Relaxed surfaces of NdTe (Fm-3m)

Miller indices refer to the conventional cell with roughly a = 6.3 Å. A slab's termination, or an adsorbate's site, needn't be the most stable one. Unless it was free, the lattice is the bulk crystal's, which may come from another functional.

A (100) slab with S added as an adsorbate (Nd6STe6), relaxed in RPBE with the first 8 atoms held:
13
Lattice="4.54 4.54 0 -4.54 4.54 0 0 0 21.9405" pbc="T T F"
Te -2.27 2.27 6.285
Te 2.27 2.27 6.285
Nd 0 0 6.741
Nd 0 4.54 6.741
Te 0 0 9.72
Nd -2.27 2.27 9.72
Nd 2.27 2.27 9.72
Te 0 4.54 9.72
Te -2.27 2.675 12.813
Te -2.27 6.405 12.813
Nd 0.422 4.54 13.091
Nd 4.118 4.54 13.091
S 2.27 4.54 15.01
